Relaxed structures: Pm-3n V3Sn(110) on Im-3m W(110)

2 cells of V3Sn(110) on 9 of W(110), with [1-1-1] along [1-1-1]; the film is strained by −3.8% and −3.8% in the plane and +4.8% along its normal. The learned potential PET-MAD placed the film on the substrate, for up to three pairs of terminations. DFT then relaxed up to 6 Å on each side of the interface, with the rest of the substrate held and the rest of the film rigid, and the same atoms of each slab alone.

The interface (16 Sn, 48 V and 54 W atoms), relaxed in r2SCAN+rVV10:
118
Lattice="8.2069 0 0 -2.7356 7.7376 0 0 0 40.32" pbc="T T F"
W 0.913 1.292 6.918
W 3.648 1.292 6.918
W 6.384 1.292 6.918
W 0.001 3.872 6.918
W 2.737 3.872 6.918
W 5.472 3.872 6.918
W -0.911 6.451 6.918
W 1.825 6.451 6.918
W 4.56 6.451 6.918
W 0.001 0.001 9.069
W 2.737 0.001 9.069
W 5.473 0.001 9.069
W -0.911 2.58 9.069
W 1.825 2.58 9.069
W 4.561 2.58 9.069
W -1.823 5.16 9.069
W 0.913 5.16 9.069
W 3.649 5.16 9.069
W 0.912 1.29 11.297
W 3.648 1.29 11.297
W 6.383 1.29 11.297
W 0 3.869 11.297
W 2.736 3.869 11.297
W 5.471 3.869 11.297
W -0.912 6.448 11.297
W 1.824 6.448 11.297
W 4.559 6.448 11.297
W 0.001 0.003 13.533
W 2.736 0.002 13.534
W 5.469 0 13.532
W 1.825 2.581 13.529
W 4.559 2.58 13.541
W 7.294 2.578 13.529
W -1.824 5.157 13.534
W 0.911 5.156 13.533
W 3.65 5.159 13.532
W 0.911 1.297 15.764
W 3.64 1.292 15.773
W 6.375 1.302 15.767
W 0.002 3.863 15.764
W 2.744 3.857 15.768
W 5.479 3.868 15.773
W -0.912 6.449 15.771
W 1.82 6.444 15.751
W 4.563 6.454 15.751
W 5.443 0.011 17.922
W 3.677 5.15 17.922
W -0.002 0.025 17.988
W 1.818 2.528 18.001
W -0.905 2.633 18.001
W 0.915 5.136 17.988
W -1.8 5.179 18.003
W -0.023 7.72 18.003
W 4.56 2.58 18.098
V 6.431 1.329 19.92
V 2.688 3.833 19.92
V 1.923 6.426 19.966
V 4.461 6.474 19.965
V 0.766 1.239 20.237
V 0.147 3.924 20.235
V -0.911 6.449 20.157
V 3.437 0.928 20.4
V 5.685 4.238 20.4
V 4.559 2.582 21.095
V 5.945 0.036 21.809
V 3.176 5.129 21.808
Sn 6.985 2.475 22.343
Sn 2.134 2.692 22.343
Sn 5.5 6.43 22.414
Sn 0.887 6.474 22.415
V 1.781 0.355 23.531
V 4.539 1.182 23.484
V 4.583 3.984 23.481
V -0.865 4.811 23.533
V 3.194 6.453 24.239
V 7.281 0.563 24.373
V 1.84 4.604 24.374
V 0.456 2.584 24.5
V 3.116 2.124 25.004
V 6.007 3.043 25.006
V 5.934 5.98 25.119
V 0.454 6.924 25.119
Sn 1.141 0.65 26.144
Sn 5.246 0.65 26.149
Sn -0.225 4.518 26.149
Sn 3.876 4.518 26.144
V 7.275 2.117 27.144
V 1.853 3.047 27.142
V 1.804 5.986 27.144
V 4.589 6.916 27.142
V 3.191 0.653 27.97
V 4.556 2.587 27.972
V 5.926 4.522 27.97
V -0.915 6.456 27.972
V 5.902 0.183 28.801
V 0.481 1.113 28.8
V 0.431 4.051 28.801
V 3.217 4.982 28.8
Sn 2.51 2.58 29.761
Sn 6.607 2.587 29.757
Sn 5.246 6.449 29.761
Sn 1.136 6.455 29.757
V 1.842 0.151 30.805
V 4.542 1.145 30.802
V 4.578 4.02 30.805
V -0.93 5.014 30.802
V 7.294 0.654 31.523
V 0.455 2.586 31.528
V 1.822 4.522 31.523
V 3.19 6.454 31.528
V 3.118 2.147 32.411
V 6.009 3.022 32.412
V 5.853 6.016 32.411
V 0.538 6.891 32.412
Sn 5.277 0.637 33.469
Sn 1.108 0.668 33.468
Sn -0.195 4.506 33.469
Sn 3.843 4.536 33.468

The strained slab of Pm-3n V3Sn(110) alone (16 Sn and 48 V atoms), relaxed in r2SCAN+rVV10:
64
Lattice="8.2069 0 0 -2.7356 7.7376 0 0 0 26.88" pbc="T T F"
V 7.141 2.156 6.659
V 2.012 2.909 6.657
V 1.67 6.016 6.66
V 4.717 6.739 6.657
V 3.271 0.674 7.54
V 6.004 4.548 7.545
V 4.57 2.592 7.575
V -0.9 6.46 7.572
V 5.939 0.175 7.934
V 0.476 1.108 7.912
V 0.467 4.045 7.937
V 3.221 4.971 7.941
Sn 6.703 2.541 9.265
Sn 2.447 2.612 9.271
Sn 1.23 6.411 9.264
Sn 5.186 6.487 9.272
V 1.852 0.138 10.219
V 4.572 1.149 10.217
V 4.588 4.007 10.218
V -0.901 5.018 10.217
V 7.3 0.643 11.1
V 0.471 2.594 11.116
V 1.828 4.51 11.097
V 3.205 6.462 11.115
V 3.183 2.114 11.871
V 5.955 3.062 11.867
V 5.919 5.984 11.872
V 0.483 6.931 11.867
Sn 1.146 0.655 12.863
Sn 5.251 0.655 12.869
Sn -0.22 4.524 12.869
Sn 3.882 4.524 12.863
V 7.28 2.123 13.864
V 1.858 3.053 13.862
V 1.809 5.991 13.864
V 4.594 6.921 13.862
V 3.196 0.658 14.69
V 4.562 2.592 14.691
V 5.931 4.527 14.69
V -0.91 6.461 14.691
V 5.907 0.188 15.52
V 0.487 1.119 15.52
V 0.436 4.057 15.52
V 3.222 4.987 15.52
Sn 2.515 2.585 16.481
Sn 6.612 2.592 16.477
Sn 1.141 6.461 16.477
Sn 5.251 6.454 16.481
V 1.847 0.156 17.524
V 4.547 1.151 17.522
V 4.583 4.025 17.524
V -0.924 5.019 17.522
V 7.299 0.659 18.243
V 0.46 2.591 18.248
V 1.828 4.528 18.243
V 3.196 6.46 18.248
V 3.123 2.152 19.13
V 6.014 3.027 19.132
V 5.858 6.021 19.13
V 0.543 6.896 19.132
Sn 5.282 0.642 20.188
Sn 1.113 0.673 20.188
Sn -0.189 4.511 20.188
Sn 3.848 4.542 20.188
